Relaxed structures: P42/mnm V8N(110) on Im-3 CoSb3(110)

3 cells of V8N(110) on 2 of CoSb3(110), with [001] along [001]; the film is strained by +4.0% and +1.8% in the plane and −2.3% along its normal. The learned potential PET-MAD placed the film on the substrate, for up to three pairs of terminations. DFT then relaxed up to 6 Å on each side of the interface, with the rest of the substrate held and the rest of the film rigid, and the same atoms of each slab alone.

The interface (32 Co, 12 N, 96 Sb and 96 V atoms), relaxed in r2SCAN+rVV10:
236
Lattice="5.2073 7.3643 0 -10.4147 7.3643 0 0 0 50.4" pbc="T T F"
Co -6.56 7.431 6.685
Co 1.251 7.431 6.685
Sb -7.865 9.313 7.407
Sb -0.054 9.314 7.407
Sb -3.426 4.216 7.463
Sb -7.737 5.483 7.468
Sb 0.074 5.483 7.468
Sb -6.029 11.58 7.463
Sb -1.018 2.501 8.58
Sb -5.137 7.417 8.589
Sb 2.674 7.417 8.589
Sb -3.622 9.865 8.58
Sb -9.443 6.685 9.484
Sb -1.632 6.685 9.484
Co 1.281 1.845 9.574
Sb -6.083 4.322 9.628
Sb 1.728 4.322 9.628
Co -3.873 5.501 9.591
Co -1.322 9.21 9.574
Co -6.476 12.865 9.591
Sb -6.932 8.633 10.646
Sb 0.879 8.633 10.646
Sb -2.676 3.628 10.704
Sb -5.279 10.992 10.704
Sb -7.762 5.488 11.667
Sb 0.049 5.488 11.667
Sb 0.03 1.807 11.756
Sb -4.287 6.73 11.776
Sb 3.524 6.73 11.776
Sb -2.573 9.171 11.756
Co -1.302 3.682 12.79
Co -6.509 7.364 12.79
Co 1.302 7.364 12.79
Co -3.906 11.046 12.79
Sb -2.642 5.554 13.804
Sb -8.72 8.004 13.804
Sb -0.909 8.004 13.804
Sb -5.246 12.918 13.804
Sb -2.642 1.868 13.904
Sb -5.246 9.233 13.904
Sb 0.039 3.74 14.918
Sb -6.117 6.081 14.918
Sb 1.694 6.081 14.918
Sb -2.565 11.104 14.918
Sb -4.298 3.039 15.932
Sb -6.902 10.403 15.932
Sb -0.91 0.643 16.026
Co 1.302 1.841 15.979
Co -3.905 5.523 15.979
Co 3.906 5.523 15.979
Sb -3.513 8.007 16.026
Co -1.302 9.205 15.979
Sb -1.694 4.965 17.04
Sb -7.85 7.306 17.04
Sb -0.039 7.306 17.04
Sb -4.298 12.329 17.04
Sb -2.565 1.814 18.054
Sb -5.169 9.178 18.054
Sb 0.91 3.042 18.154
Sb -5.169 5.493 18.154
Sb 2.642 5.493 18.154
Sb -1.694 10.406 18.154
Co -1.302 3.682 19.168
Co -6.509 7.364 19.168
Co 1.302 7.364 19.168
Co -3.906 11.046 19.168
Sb -3.513 4.322 20.181
Sb -7.85 9.236 20.181
Sb -0.039 9.236 20.181
Sb -6.117 11.686 20.181
Sb -7.85 5.551 20.282
Sb -0.039 5.551 20.282
Sb -0.91 2.399 21.295
Sb -5.169 7.422 21.295
Sb 2.642 7.422 21.295
Sb -3.513 9.763 21.295
Sb -9.505 6.721 22.309
Sb -1.694 6.721 22.309
Co 1.302 1.841 22.356
Sb -6.117 4.325 22.404
Sb 1.694 4.325 22.404
Co -3.905 5.523 22.356
Co 3.906 5.523 22.356
Co -1.302 9.205 22.356
Sb -2.642 3.624 23.417
Sb -6.902 8.647 23.417
Sb 0.909 8.647 23.417
Sb -5.246 10.989 23.417
Sb -7.772 5.496 24.431
Sb 0.039 5.496 24.431
Sb 0.039 1.811 24.531
Sb -4.298 6.724 24.531
Sb 3.513 6.724 24.531
Sb -2.565 9.175 24.531
Co -1.302 3.682 25.545
Co -6.509 7.364 25.545
Co 1.302 7.364 25.545
Co -3.906 11.046 25.545
Sb -5.215 12.987 26.503
Sb -2.636 5.546 26.579
Sb -8.742 8 26.569
Sb -0.916 7.958 26.564
Sb -5.276 9.257 26.553
Sb 2.495 9.281 26.749
Sb -2.501 11.069 27.596
Sb 0.02 3.721 27.675
Sb -6.081 6.049 27.656
Sb 1.689 6.124 27.707
Sb -7.053 10.569 28.333
Co 3.946 5.613 28.615
Sb -3.568 8.011 28.62
Co 1.288 1.856 28.723
Co -1.35 9.13 28.737
Sb 0.749 10.482 28.655
Co -3.891 5.539 28.761
Sb -1.072 0.835 29.177
Sb -4.252 12.361 29.581
Sb -7.84 7.307 29.848
Sb 0.005 7.172 29.98
Sb -1.674 4.784 30.066
Sb -5.473 9.326 30.369
Sb 1.355 3.082 30.932
Sb 3.217 5.595 30.953
Sb -2.068 9.967 30.963
Sb -4.668 5.881 31.112
Co -4.207 11.062 31.664
Sb 0.728 9.843 31.936
V -2.485 12.638 32.005
V -1.004 2.926 32.217
V 0.832 5.432 32.199
V -6.342 7.509 32.234
V 2.9 7.921 32.304
Co -3.022 4.547 32.381
V -8.688 8.295 32.466
V -6.749 10.722 32.556
V -5.046 13.33 32.626
V -4.14 8.909 32.656
V -5.537 4.677 33.502
V 0.628 7.57 33.487
V -1.138 5.152 33.599
V -1.988 9.692 33.612
V 1.329 3.354 33.734
V 3.094 5.797 33.728
V -3.818 6.856 33.69
V -0.395 0.868 33.768
V -2.708 2.622 33.823
V -8.143 6.495 33.922
V -4.6 11.292 33.888
V -6.421 8.901 34.04
V -3.313 4.907 34.824
V -1.577 7.387 34.772
V 0.117 9.782 34.782
V 0.924 5.575 35.091
V -5.827 6.657 35.148
V -2.353 11.651 35.135
V -0.764 3.102 35.175
V 2.658 7.956 35.174
V -4.041 9.148 35.211
V -8.692 8.668 35.33
V -6.917 11.092 35.334
V -5.17 13.535 35.353
V -5.366 4.509 36.65
V -0.603 1.117 36.711
V -3.03 2.847 36.698
V 1.128 3.591 36.679
N -3.316 4.901 36.704
V -1.283 5.321 36.676
V 2.865 6.025 36.69
V -7.806 6.241 36.695
V -3.616 6.965 36.666
N -9.416 7.356 36.691
N -1.585 7.363 36.672
V 0.441 7.754 36.679
V -6.093 8.677 36.718
V -1.891 9.43 36.652
N -7.691 9.814 36.691
N 0.149 9.811 36.675
V -4.345 11.159 36.693
N -5.951 12.259 36.697
V -8.546 8.59 38.025
V -6.811 11.045 38.025
V -5.075 13.499 38.025
V -0.807 3.115 38.217
V 0.929 5.57 38.217
V -5.877 6.702 38.216
V 2.664 8.025 38.217
V -4.141 9.157 38.216
V -2.405 11.612 38.216
V -3.34 4.909 38.579
V -1.605 7.364 38.579
V 0.131 9.819 38.579
V -0.35 0.949 39.601
V 1.386 3.404 39.601
V 3.122 5.859 39.601
V -8.066 6.407 39.599
V -6.33 8.862 39.599
V -4.595 11.317 39.599
V -2.836 2.708 39.715
V -5.584 4.651 39.717
V -1.1 5.162 39.715
V -3.848 7.105 39.717
V 0.636 7.617 39.715
V -2.112 9.56 39.717
V -8.547 8.588 40.806
V -6.811 11.043 40.806
V -5.075 13.498 40.806
V -0.678 3.022 41.139
V 1.058 5.477 41.139
V -6.006 6.788 41.141
V 2.794 7.931 41.139
V -4.27 9.242 41.141
V -2.535 11.697 41.141
V -3.345 4.905 41.233
V -1.609 7.36 41.233
V 0.127 9.814 41.233
V -0.078 0.755 42.483
V 1.658 3.21 42.483
V 3.394 5.665 42.483
V -8.346 6.607 42.483
V -6.61 9.061 42.483
V -4.874 11.516 42.483
V -2.588 2.527 42.648
N -4.211 3.674 42.564
V -0.852 4.982 42.648
N -2.475 6.129 42.564
V 0.884 7.437 42.648
N -0.739 8.584 42.564
V -5.836 4.824 42.652
V -4.1 7.279 42.652
V -2.364 9.734 42.652
N -8.552 8.59 42.832
N -6.816 11.044 42.832
N -5.08 13.499 42.832
V -3.348 4.903 43.731
V -1.612 7.358 43.731
V 0.124 9.813 43.731

The strained slab of P42/mnm V8N(110) alone (12 N and 96 V atoms), relaxed in r2SCAN+rVV10:
108
Lattice="5.2073 7.3643 0 -10.4147 7.3643 0 0 0 25.6" pbc="T T F"
V -2.866 3.146 7.196
V -1.13 5.601 7.196
V -8.444 7.091 7.196
V 0.606 8.056 7.196
V -6.708 9.545 7.196
V -4.973 12 7.196
V -0.448 1.436 7.36
V 1.289 3.89 7.36
V 3.024 6.346 7.36
V -3.336 5.322 8.376
V -6.237 7.373 8.374
V -1.6 7.777 8.376
V -4.501 9.828 8.374
V 0.135 10.232 8.376
V -2.765 12.283 8.374
V -0.904 3.601 8.514
V 0.832 6.056 8.514
V 2.567 8.511 8.514
V -8.671 9.093 8.514
V -6.935 11.548 8.514
V -5.199 14.003 8.514
V -5.655 5.122 9.423
V -3.919 7.577 9.423
V -2.184 10.032 9.423
V -3.122 3.329 9.888
V -1.386 5.784 9.888
V -8.189 6.913 9.887
V 0.35 8.239 9.888
V -6.453 9.368 9.887
V -4.717 11.822 9.887
V -0.448 1.439 10.04
V 1.287 3.894 10.04
V 3.023 6.349 10.04
N -5.655 5.122 11.345
N -3.92 7.577 11.345
N -2.184 10.032 11.345
N 0.42 2.667 11.385
V -1.175 3.794 11.414
N 2.155 5.122 11.385
V -3.63 5.531 11.371
V 0.561 6.249 11.414
V -5.945 7.169 11.371
N 3.891 7.576 11.385
V -1.894 7.986 11.371
V 2.297 8.703 11.414
V -8.401 8.905 11.413
V -4.209 9.623 11.372
V -0.158 10.441 11.371
V -6.665 11.359 11.413
V -2.474 12.078 11.371
V -4.929 13.814 11.413
V -0.446 1.438 12.716
V 1.29 3.893 12.716
V 3.025 6.348 12.716
V -3.122 3.328 12.908
V -1.386 5.783 12.908
V -8.191 6.915 12.907
V 0.35 8.238 12.908
V -6.455 9.37 12.907
V -4.719 11.824 12.907
V -5.655 5.122 13.271
V -3.919 7.577 13.271
V -2.183 10.032 13.271
V -0.928 3.617 14.293
V 0.808 6.072 14.293
V 2.543 8.526 14.293
V -8.645 9.075 14.291
V -6.909 11.53 14.291
V -5.173 13.985 14.291
V -3.414 5.375 14.407
V -6.162 7.318 14.409
V -1.678 7.83 14.407
V -4.427 9.773 14.409
V 0.057 10.285 14.407
V -2.691 12.228 14.409
V -0.446 1.437 15.497
V 1.29 3.892 15.497
V 3.025 6.346 15.497
V -2.992 3.235 15.83
V -1.256 5.69 15.83
V -8.32 7.001 15.832
V 0.479 8.145 15.83
V -6.585 9.455 15.832
V -4.849 11.91 15.832
V -5.659 5.118 15.924
V -3.924 7.572 15.924
V -2.188 10.027 15.924
V -0.656 3.423 17.174
V 1.08 5.878 17.174
V 2.815 8.333 17.174
V -8.924 9.274 17.175
V -7.189 11.729 17.175
V -5.453 14.184 17.175
V -3.166 5.195 17.339
N -4.79 6.342 17.256
V -6.414 7.492 17.344
V -1.43 7.649 17.339
N -3.054 8.797 17.256
V -4.678 9.947 17.344
V 0.306 10.104 17.339
N -1.318 11.251 17.256
V -2.943 12.401 17.344
N -0.451 1.438 17.523
N 1.285 3.893 17.523
N 3.02 6.348 17.523
V -5.662 5.116 18.423
V -3.926 7.571 18.423
V -2.19 10.026 18.423

The interface (32 Co, 12 N, 96 Sb and 96 V atoms), relaxed in r2SCAN+rVV10:
236
Lattice="5.2073 7.3643 0 -10.4147 7.3643 0 0 0 50.4" pbc="T T F"
Co -3.97 5.29 6.755
Co -6.573 12.654 6.755
Sb 1.929 3.842 6.896
Sb -0.675 11.207 6.896
Sb -6.895 8.654 7.593
Sb 0.916 8.654 7.593
Sb -2.613 3.575 7.687
Sb -5.217 10.94 7.687
Sb -0.001 1.815 8.626
Sb -4.342 6.766 8.625
Sb 3.469 6.766 8.625
Sb -2.604 9.18 8.626
Sb 0.364 5.242 8.816
Sb -2.24 12.606 8.816
Co -6.525 7.354 9.735
Co 1.286 7.354 9.735
Co -1.289 3.678 9.782
Co -3.893 11.042 9.782
Sb -2.658 5.577 10.71
Sb -8.759 8.014 10.691
Sb -0.948 8.014 10.691
Sb -5.261 12.942 10.71
Sb -5.23 9.214 10.828
Sb 2.581 9.214 10.828
Sb 0.037 3.739 11.89
Sb -6.12 6.09 11.88
Sb 1.691 6.09 11.88
Sb -2.566 11.104 11.89
Co 1.302 1.841 12.912
Sb -4.298 3.039 12.865
Co -3.905 5.523 12.912
Co 3.906 5.523 12.912
Co -1.302 9.205 12.912
Sb -6.902 10.403 12.865
Sb -0.91 0.643 12.96
Sb -3.513 8.007 12.96
Sb -1.694 4.965 13.973
Sb -7.85 7.306 13.973
Sb -0.039 7.306 13.973
Sb -4.298 12.329 13.973
Sb -2.565 1.814 14.987
Sb -5.169 9.178 14.987
Sb 0.91 3.042 15.087
Sb -5.169 5.493 15.087
Sb 2.642 5.493 15.087
Sb -1.694 10.406 15.087
Co -1.302 3.682 16.101
Co -6.509 7.364 16.101
Co 1.302 7.364 16.101
Co -3.906 11.046 16.101
Sb -3.513 4.322 17.115
Sb -7.85 9.236 17.115
Sb -0.039 9.236 17.115
Sb -6.117 11.686 17.115
Sb -7.85 5.551 17.215
Sb -0.039 5.551 17.215
Sb -0.91 2.399 18.229
Sb -5.169 7.422 18.229
Sb 2.642 7.422 18.229
Sb -3.513 9.763 18.229
Sb -9.505 6.721 19.243
Sb -1.694 6.721 19.243
Co 1.302 1.841 19.29
Sb -6.117 4.325 19.337
Sb 1.694 4.325 19.337
Co -3.905 5.523 19.29
Co 3.906 5.523 19.29
Co -1.302 9.205 19.29
Sb -2.642 3.624 20.351
Sb -6.902 8.647 20.351
Sb 0.909 8.647 20.351
Sb -5.246 10.989 20.351
Sb -7.772 5.496 21.365
Sb 0.039 5.496 21.365
Sb 0.039 1.811 21.465
Sb -4.298 6.724 21.465
Sb 3.513 6.724 21.465
Sb -2.565 9.175 21.465
Co -1.302 3.682 22.479
Co -6.509 7.364 22.479
Co 1.302 7.364 22.479
Co -3.906 11.046 22.479
Sb -2.642 5.554 23.493
Sb -8.72 8.004 23.493
Sb -0.909 8.004 23.493
Sb -5.246 12.918 23.493
Sb -2.642 1.868 23.593
Sb -5.246 9.233 23.593
Sb 0.039 3.74 24.607
Sb -6.117 6.081 24.607
Sb 1.694 6.081 24.607
Sb -2.565 11.104 24.607
Sb -4.298 3.039 25.62
Sb -6.902 10.403 25.62
Sb -0.91 0.643 25.715
Co 1.302 1.841 25.668
Co -3.905 5.523 25.668
Co 3.906 5.523 25.668
Sb -3.513 8.007 25.715
Co -1.302 9.205 25.668
Sb -1.682 4.993 26.636
Sb -7.86 7.257 26.719
Sb -4.298 12.304 26.718
Sb -0.035 7.319 26.76
Sb -5.197 9.123 27.709
Sb -2.651 1.914 27.755
Sb 0.907 3.122 27.77
Sb 2.623 5.594 27.827
Sb -5.081 5.471 27.882
Sb -1.66 10.302 27.928
Co -1.303 3.743 28.679
Co -3.967 11.016 28.812
Co -6.508 7.247 28.856
Co 1.276 7.436 28.915
Sb -7.796 9.161 29.674
Sb -1.255 8.026 29.915
Sb -6.207 11.605 29.888
Sb -2.95 5.083 29.964
Sb -2.647 12.758 30.043
Sb -5.099 14.397 30.611
Sb 1.047 5.756 30.794
Sb -3.863 9.587 30.799
Sb -0.586 3.184 30.904
Sb 2.509 8.303 30.918
Sb -5.286 7.159 31.233
Sb -0.284 11.039 31.201
Co -9.109 9.047 31.685
V -1.275 5.62 32.216
V -8.012 7.076 32.23
V -6.586 9.707 32.224
V -4.595 11.953 32.154
V -3.054 3.152 32.325
V 0.181 8.161 32.256
Co -1.989 9.623 32.337
V 3.262 6.055 32.433
V 1.355 3.871 32.685
V -0.674 1.273 32.806
V -3.566 5.396 33.22
V -2.474 12.121 33.385
V -4.352 9.703 33.485
V -1.738 7.699 33.55
V -0.991 3.594 33.746
V 0.801 6.026 33.705
V -6.155 7.364 33.707
V 0.052 10.209 33.697
V -5.03 13.823 33.688
V 2.393 8.417 33.796
V -6.817 11.452 33.797
V -8.571 9.029 33.929
V -5.648 5.072 34.746
V -3.924 7.479 34.731
V -2.197 9.96 34.742
V -3.143 3.302 35.124
V -1.432 5.698 35.066
V -8.128 6.815 35.118
V 0.334 8.137 35.126
V -4.59 11.752 35.06
V 3.038 6.278 35.224
V -6.369 9.343 35.152
V -0.471 1.39 35.316
V 1.224 3.87 35.301
V -1.189 3.735 36.641
N -5.643 5.058 36.627
N 2.18 5.062 36.614
V -3.6 5.451 36.631
V 0.575 6.181 36.632
N -3.906 7.51 36.622
N 3.906 7.486 36.62
V -1.871 7.902 36.594
V -4.205 9.573 36.616
N -2.166 9.959 36.63
V -0.128 10.369 36.625
V -6.637 11.302 36.64
V -2.469 12.024 36.626
V -4.902 13.737 36.609
N 0.416 2.612 36.654
V -5.945 7.12 36.653
V 2.309 8.622 36.651
V -8.39 8.853 36.651
V -0.435 1.373 37.965
V 1.301 3.827 37.965
V 3.037 6.282 37.965
V -3.11 3.262 38.157
V -1.374 5.717 38.157
V -8.18 6.849 38.156
V 0.362 8.172 38.157
V -6.444 9.304 38.156
V -4.708 11.758 38.156
V -5.643 5.056 38.519
V -3.907 7.511 38.519
V -2.172 9.966 38.519
V -0.917 3.551 39.542
V 0.819 6.006 39.542
V 2.555 8.46 39.542
V -8.633 9.009 39.54
V -6.897 11.464 39.54
V -5.162 13.919 39.54
V -3.403 5.309 39.655
V -6.151 7.252 39.658
V -1.667 7.764 39.655
V -4.415 9.707 39.658
V 0.069 10.219 39.655
V -2.679 12.162 39.658
V -0.435 1.371 40.746
V 1.301 3.826 40.746
V 3.037 6.28 40.746
V -2.981 3.169 41.079
V -1.245 5.624 41.079
V -8.309 6.935 41.081
V 0.491 8.079 41.079
V -6.573 9.389 41.081
V -4.837 11.844 41.081
V -5.648 5.052 41.173
V -3.912 7.506 41.173
V -2.176 9.961 41.173
V -0.645 3.357 42.423
V 1.091 5.812 42.423
V 2.827 8.267 42.423
V -8.913 9.208 42.423
V -7.177 11.663 42.423
V -5.441 14.118 42.423
N -4.778 6.276 42.505
N -3.042 8.731 42.505
N -1.306 11.185 42.505
V -3.155 5.129 42.588
V -6.403 7.426 42.593
V -1.419 7.583 42.588
V -4.667 9.88 42.593
V 0.317 10.038 42.588
V -2.931 12.335 42.593
N -0.44 1.372 42.772
N 1.296 3.827 42.772
N 3.032 6.282 42.772
V -5.65 5.05 43.672
V -3.915 7.505 43.672
V -2.179 9.96 43.672

The interface (32 Co, 12 N, 96 Sb and 96 V atoms), relaxed in r2SCAN+rVV10:
236
Lattice="5.2073 7.3643 0 -10.4147 7.3643 0 0 0 50.4" pbc="T T F"
Co -6.56 7.431 6.795
Co 1.251 7.431 6.795
Sb -7.865 9.313 7.518
Sb -0.054 9.314 7.518
Sb -3.426 4.216 7.574
Sb -7.737 5.483 7.578
Sb 0.074 5.483 7.578
Sb -6.029 11.58 7.574
Sb -1.018 2.501 8.691
Sb -5.137 7.417 8.699
Sb 2.674 7.417 8.699
Sb -3.622 9.865 8.691
Sb -9.443 6.685 9.594
Sb -1.632 6.685 9.594
Co 1.281 1.845 9.685
Sb -6.083 4.322 9.739
Sb 1.728 4.322 9.739
Co -3.873 5.501 9.701
Co -1.322 9.21 9.685
Co -6.476 12.865 9.701
Sb -2.676 3.628 10.815
Sb -6.932 8.633 10.757
Sb 0.879 8.633 10.757
Sb -5.279 10.992 10.815
Sb -7.762 5.488 11.777
Sb 0.049 5.488 11.777
Sb 0.03 1.807 11.867
Sb -4.287 6.73 11.886
Sb 3.524 6.73 11.886
Sb -2.573 9.171 11.867
Co -1.302 3.682 12.901
Co -6.509 7.364 12.901
Co 1.302 7.364 12.901
Co -3.906 11.046 12.901
Sb -2.642 5.554 13.914
Sb -8.72 8.004 13.914
Sb -0.909 8.004 13.914
Sb -5.246 12.918 13.914
Sb -2.642 1.868 14.015
Sb -5.246 9.233 14.015
Sb 0.039 3.74 15.028
Sb -6.117 6.081 15.028
Sb 1.694 6.081 15.028
Sb -2.565 11.104 15.028
Sb -4.298 3.039 16.042
Sb -6.902 10.403 16.042
Sb -0.91 0.643 16.137
Co 1.302 1.841 16.09
Co -3.905 5.523 16.09
Co 3.906 5.523 16.09
Sb -3.513 8.007 16.137
Co -1.302 9.205 16.09
Sb -1.694 4.965 17.151
Sb -7.85 7.306 17.151
Sb -0.039 7.306 17.151
Sb -4.298 12.329 17.151
Sb -2.565 1.814 18.164
Sb -5.169 9.178 18.164
Sb 0.91 3.042 18.265
Sb -5.169 5.493 18.265
Sb 2.642 5.493 18.265
Sb -1.694 10.406 18.265
Co -1.302 3.682 19.278
Co -6.509 7.364 19.278
Co 1.302 7.364 19.278
Co -3.906 11.046 19.278
Sb -3.513 4.322 20.292
Sb -7.85 9.236 20.292
Sb -0.039 9.236 20.292
Sb -6.117 11.686 20.292
Sb -7.85 5.551 20.392
Sb -0.039 5.551 20.392
Sb -0.91 2.399 21.406
Sb -5.169 7.422 21.406
Sb 2.642 7.422 21.406
Sb -3.513 9.763 21.406
Sb -9.505 6.721 22.42
Sb -1.694 6.721 22.42
Co 1.302 1.841 22.467
Sb -6.117 4.325 22.514
Sb 1.694 4.325 22.514
Co -3.905 5.523 22.467
Co 3.906 5.523 22.467
Co -1.302 9.205 22.467
Sb -2.642 3.624 23.528
Sb -6.902 8.647 23.528
Sb 0.909 8.647 23.528
Sb -5.246 10.989 23.528
Sb -7.772 5.496 24.542
Sb 0.039 5.496 24.542
Sb 0.039 1.811 24.642
Sb -4.298 6.724 24.642
Sb 3.513 6.724 24.642
Sb -2.565 9.175 24.642
Co -1.302 3.682 25.656
Co -6.509 7.364 25.656
Co 1.302 7.364 25.656
Co -3.906 11.046 25.656
Sb -2.632 5.586 26.638
Sb -0.926 7.976 26.616
Sb -2.636 1.863 26.73
Sb -8.716 7.987 26.657
Sb -5.274 9.255 26.745
Sb -5.243 12.912 26.701
Sb 0.035 3.757 27.802
Sb 1.705 6.092 27.847
Sb -6.201 6.156 27.804
Sb -2.647 11.179 27.823
Sb -4.517 3.226 28.339
Sb -7.019 10.509 28.538
Co -3.957 5.566 28.736
Co -1.312 9.246 28.681
Sb -0.829 0.599 28.818
Co -9.096 9.221 28.777
Sb -3.541 8.051 28.919
Co -6.481 12.873 28.947
Sb -1.87 4.879 29.922
Sb -0.05 7.426 29.916
Sb -7.734 7.41 30.007
Sb -4.18 12.304 30.157
Sb 2.795 9.031 30.876
Sb 1.148 2.98 31.008
Sb -1.373 10.176 30.953
Sb -4.95 5.501 31.105
Sb 2.626 5.385 31.189
Sb -4.317 8.632 31.828
V -2.933 3.943 32.26
V -1.332 6.424 32.257
V 0.483 8.75 32.252
Co -3.182 11.064 32.251
Co -0.582 2.14 32.519
V -0.445 11.291 33.251
V -3.868 6.405 33.382
V 1.112 6.5 33.426
N -8.486 7.668 33.37
V -2.137 8.867 33.394
N -6.818 10.193 33.403
V -0.627 4.157 33.536
N -2.274 5.263 33.523
N -0.523 7.665 33.511
V -6.569 8.196 33.468
N 1.143 10.188 33.485
N -5.099 12.709 33.464
V -3.136 13.025 33.53
V 5.175 7.336 33.629
V 2.709 8.955 33.616
V -8.727 9.65 33.581
V -4.897 10.659 33.635
V -6.975 12.171 33.654
V 0.227 8.985 34.836
V -3.248 4.074 34.85
V -5.886 5.893 34.918
V -1.444 6.509 34.863
V -4.164 8.378 34.931
V -2.412 10.848 34.921
V -0.585 2.153 35.133
V 1.152 4.63 35.085
V 2.884 7.041 35.11
V -8.443 7.689 35.37
V -6.748 10.128 35.412
V -4.994 12.628 35.436
V -3.744 6.258 36.38
V -2.012 8.701 36.382
V -0.281 11.164 36.389
V 1.472 2.521 36.532
V -1.03 4.317 36.454
V 3.19 4.987 36.527
V 0.709 6.782 36.455
V 4.955 7.444 36.545
V -6.217 7.961 36.47
V 2.43 9.234 36.458
V -4.481 10.409 36.486
V -2.745 12.882 36.471
V -3.267 4.064 37.569
V -1.516 6.504 37.566
V 0.206 8.964 37.569
V -0.708 2.248 37.912
V 1.027 4.703 37.912
V -5.779 5.839 37.911
V 2.763 7.158 37.912
V -4.044 8.294 37.911
V -2.308 10.749 37.911
V -8.448 7.727 38.104
V -6.713 10.182 38.104
V -4.977 12.636 38.104
V 1.235 2.719 39.41
V 2.971 5.174 39.41
V 4.707 7.628 39.41
V -5.984 7.827 39.408
N -7.583 8.955 39.431
V -4.248 10.282 39.408
N -5.847 11.41 39.431
V -2.512 12.737 39.408
N -4.111 13.865 39.431
N -3.246 4.042 39.486
V -1.23 4.457 39.455
V -3.527 6.077 39.455
N -1.51 6.496 39.486
V 0.505 6.912 39.455
V -1.791 8.532 39.455
N 0.226 8.951 39.486
V 2.241 9.366 39.455
V -0.055 10.987 39.455
V -8.449 7.725 40.787
V -6.713 10.18 40.787
V -4.977 12.635 40.787
V -0.698 2.242 40.931
V 1.038 4.697 40.931
V -5.79 5.842 40.929
V 2.774 7.152 40.931
V -4.055 8.297 40.929
V -2.319 10.752 40.929
V -3.245 4.04 41.411
V -1.509 6.494 41.411
V 0.227 8.949 41.411
V 1.545 2.495 42.298
V 3.281 4.95 42.298
V 5.017 7.405 42.298
V -6.292 8.039 42.298
V -4.556 10.494 42.298
V -2.82 12.948 42.298
V -0.915 4.231 42.428
V -3.841 6.298 42.43
V 0.821 6.686 42.428
V -2.105 8.753 42.43
V 2.557 9.141 42.428
V -0.37 11.208 42.43
V -0.41 2.031 43.64
V 1.325 4.486 43.64
V -6.074 6.036 43.641
V 3.061 6.94 43.64
V -8.448 7.717 43.563
V -4.339 8.491 43.641
V -6.712 10.171 43.563
V -2.603 10.946 43.641
V -4.976 12.626 43.563

The strained slab of P42/mnm V8N(110) alone (12 N and 96 V atoms), relaxed in r2SCAN+rVV10:
108
Lattice="5.2073 7.3643 0 -10.4147 7.3643 0 0 0 25.6" pbc="T T F"
V -3.238 4.041 7.184
V -1.503 6.495 7.184
V 0.233 8.95 7.184
N -8.444 7.726 8.033
N -6.708 10.181 8.033
N -4.973 12.636 8.033
V -0.734 4.111 8.293
N -2.371 5.269 8.331
V -4.008 6.426 8.292
V 1.002 6.565 8.293
N -0.635 7.723 8.331
V -2.272 8.881 8.292
V 2.738 9.02 8.293
N 1.101 10.178 8.33
V -0.536 11.336 8.292
V -6.525 8.21 8.376
V -8.628 9.697 8.376
V -4.789 10.665 8.376
V -6.892 12.152 8.376
V -3.053 13.12 8.376
V -5.156 14.606 8.376
V -3.239 4.041 9.693
V -1.503 6.496 9.693
V 0.233 8.951 9.693
V -0.563 2.152 9.762
V 1.173 4.607 9.762
V -5.91 5.934 9.761
V 2.909 7.061 9.762
V -4.175 8.389 9.761
V -2.439 10.844 9.761
V -8.443 7.727 10.076
V -6.707 10.182 10.076
V -4.971 12.637 10.076
V -0.996 4.299 11.217
V -3.742 6.242 11.217
V 0.74 6.754 11.217
V -2.006 8.697 11.217
V 2.476 9.209 11.217
V -0.27 11.152 11.217
V 1.49 2.545 11.266
V 3.226 4.999 11.266
V 4.962 7.454 11.266
V -6.224 8.001 11.265
V -4.488 10.456 11.266
V -2.753 12.911 11.266
V -3.237 4.043 12.353
V -1.501 6.498 12.353
V 0.234 8.953 12.353
V -0.7 2.251 12.684
V 1.036 4.706 12.684
V -5.771 5.841 12.684
V 2.772 7.16 12.684
V -4.035 8.296 12.684
V -2.299 10.751 12.684
V -8.44 7.729 12.876
V -6.704 10.184 12.876
V -4.968 12.639 12.876
V 1.244 2.721 14.183
V -1.222 4.459 14.227
V 2.98 5.176 14.183
V -3.518 6.08 14.227
V 0.514 6.914 14.227
V 4.715 7.631 14.183
V -5.975 7.83 14.181
V -1.782 8.534 14.227
N -7.574 8.958 14.203
V 2.25 9.369 14.227
V -4.239 10.284 14.181
V -0.046 10.989 14.227
N -5.838 11.412 14.203
V -2.504 12.739 14.181
N -4.102 13.867 14.203
N -3.237 4.044 14.258
N -1.501 6.499 14.258
N 0.234 8.954 14.258
V -8.44 7.728 15.56
V -6.704 10.183 15.56
V -4.968 12.637 15.56
V -0.689 2.245 15.703
V 1.047 4.699 15.703
V -5.782 5.845 15.702
V 2.782 7.154 15.703
V -4.046 8.3 15.702
V -2.31 10.755 15.702
V -3.236 4.042 16.183
V -1.5 6.497 16.183
V 0.236 8.952 16.183
V 1.554 2.497 17.07
V 3.29 4.952 17.07
V 5.025 7.407 17.07
V -6.283 8.041 17.07
V -4.547 10.496 17.07
V -2.812 12.951 17.07
V -0.906 4.234 17.2
V -3.832 6.301 17.203
V 0.83 6.689 17.2
V -2.097 8.755 17.203
V 2.566 9.143 17.2
V -0.361 11.21 17.203
V -8.439 7.719 18.336
V -6.703 10.174 18.336
V -4.967 12.629 18.336
V -0.402 2.033 18.412
V 1.334 4.488 18.412
V -6.065 6.039 18.414
V 3.07 6.943 18.412
V -4.33 8.493 18.414
V -2.594 10.948 18.414
